Relaxed crystal structures

BeGaAlTe4 (I-4), relaxed in HSE06:
{"group": "I-4", "cell": {"a": 5.854, "c": 11.793}, "sites": [["Be", "2a", 0, 0, 0], ["Ga", "2c", 0, 0.5, 0.25], ["Al", "2b", 0, 0, 0.5], ["Te", "8g", 0.2228, 0.252, 0.8738]]}

Nd3GaTe2 (Immm), relaxed in HSE06:
{"group": "Immm", "cell": {"a": 4.316, "b": 6.272, "c": 13.666}, "sites": [["Nd", "2a", 0, 0, 0], ["Nd", "4i", 0, 0, 0.3433], ["Ga", "2d", 0.5, 0, 0.5], ["Te", "4j", 0.5, 0, 0.1711]]}

Nd3GaTe2 (C2/m), relaxed in HSE06:
{"group": "C2/m", "cell": {"a": 7.667, "b": 13.233, "c": 7.768, "beta": 109.12}, "sites": [["Ga", "4g", 0, 0.1682, 0], ["Te", "2b", 0, 0.5, 0], ["Te", "2c", 0, 0, 0.5], ["Te", "4h", 0, 0.6608, 0.5], ["Nd", "4i", 0.2306, 0, 0.2309], ["Nd", "8j", 0.2512, 0.3272, 0.2348]]}
